Relaxed crystal structures

Li2HgSnSe4 (I-4), relaxed in HSE06:
{"group": "I-4", "cell": {"a": 5.997, "c": 11.794}, "sites": [["Li", "2a", 0, 0, 0], ["Li", "2c", 0, 0.5, 0.25], ["Hg", "2d", 0, 0.5, 0.75], ["Sn", "2b", 0, 0, 0.5], ["Se", "8g", 0.244, 0.2628, 0.122]]}

Li2HgSiTe4 (I-4), relaxed in HSE06:
{"group": "I-4", "cell": {"a": 6.411, "c": 12.04}, "sites": [["Li", "2a", 0, 0, 0], ["Li", "2c", 0, 0.5, 0.25], ["Hg", "2d", 0, 0.5, 0.75], ["Si", "2b", 0, 0, 0.5], ["Te", "8g", 0.2633, 0.2777, 0.1173]]}

Li2HgSiTe4 (I-42m), relaxed in HSE06:
{"group": "I-42m", "cell": {"a": 6.209, "c": 12.597}, "sites": [["Li", "4d", 0, 0.5, 0.25], ["Hg", "2a", 0, 0, 0], ["Si", "2b", 0, 0, 0.5], ["Te", "8i", 0.2254, 0.2254, 0.3765]]}

Li2CdSiTe4 (I-42m), relaxed in HSE06:
{"group": "I-42m", "cell": {"a": 6.217, "c": 12.603}, "sites": [["Li", "4d", 0, 0.5, 0.25], ["Cd", "2a", 0, 0, 0], ["Si", "2b", 0, 0, 0.5], ["Te", "8i", 0.2256, 0.2256, 0.3768]]}

Li2CdSnTe4 (I-42m), relaxed in HSE06:
{"group": "I-42m", "cell": {"a": 6.395, "c": 12.97}, "sites": [["Li", "4d", 0, 0.5, 0.25], ["Cd", "2a", 0, 0, 0], ["Sn", "2b", 0, 0, 0.5], ["Te", "8i", 0.2426, 0.2426, 0.3708]]}

Li2HgGeTe4 (I-4), relaxed in HSE06:
{"group": "I-4", "cell": {"a": 6.432, "c": 12.215}, "sites": [["Li", "2a", 0, 0, 0], ["Li", "2c", 0, 0.5, 0.25], ["Hg", "2d", 0, 0.5, 0.75], ["Ge", "2b", 0, 0, 0.5], ["Te", "8g", 0.2579, 0.272, 0.12]]}

Na2HgSiTe4 (I-42m), relaxed in HSE06:
{"group": "I-42m", "cell": {"a": 6.25, "c": 14.572}, "sites": [["Na", "4d", 0, 0.5, 0.25], ["Hg", "2a", 0, 0, 0], ["Si", "2b", 0, 0, 0.5], ["Te", "8i", 0.2244, 0.2244, 0.3943]]}

Li2HgSnTe4 (I-4), relaxed in HSE06:
{"group": "I-4", "cell": {"a": 6.499, "c": 12.689}, "sites": [["Li", "2a", 0, 0, 0], ["Li", "2c", 0, 0.5, 0.25], ["Hg", "2d", 0, 0.5, 0.75], ["Sn", "2b", 0, 0, 0.5], ["Te", "8g", 0.248, 0.2591, 0.1242]]}

Li2CdSiTe4 (P-42m), relaxed in HSE06:
{"group": "P-42m", "cell": {"a": 6.172, "c": 6.469}, "sites": [["Li", "2f", 0.5, 0, 0.5], ["Cd", "1d", 0.5, 0.5, 0], ["Si", "1a", 0, 0, 0], ["Te", "4n", 0.2278, 0.2278, 0.2406]]}

Li2HgGeSe4 (I-42m), relaxed in HSE06:
{"group": "I-42m", "cell": {"a": 5.821, "c": 11.64}, "sites": [["Li", "4d", 0, 0.5, 0.25], ["Hg", "2a", 0, 0, 0], ["Ge", "2b", 0, 0, 0.5], ["Se", "8i", 0.2259, 0.2259, 0.3743]]}

Li2HgSnSe4 (I-42m), relaxed in HSE06:
{"group": "I-42m", "cell": {"a": 5.942, "c": 11.887}, "sites": [["Li", "4d", 0, 0.5, 0.25], ["Hg", "2a", 0, 0, 0], ["Sn", "2b", 0, 0, 0.5], ["Se", "8i", 0.2393, 0.2393, 0.3695]]}
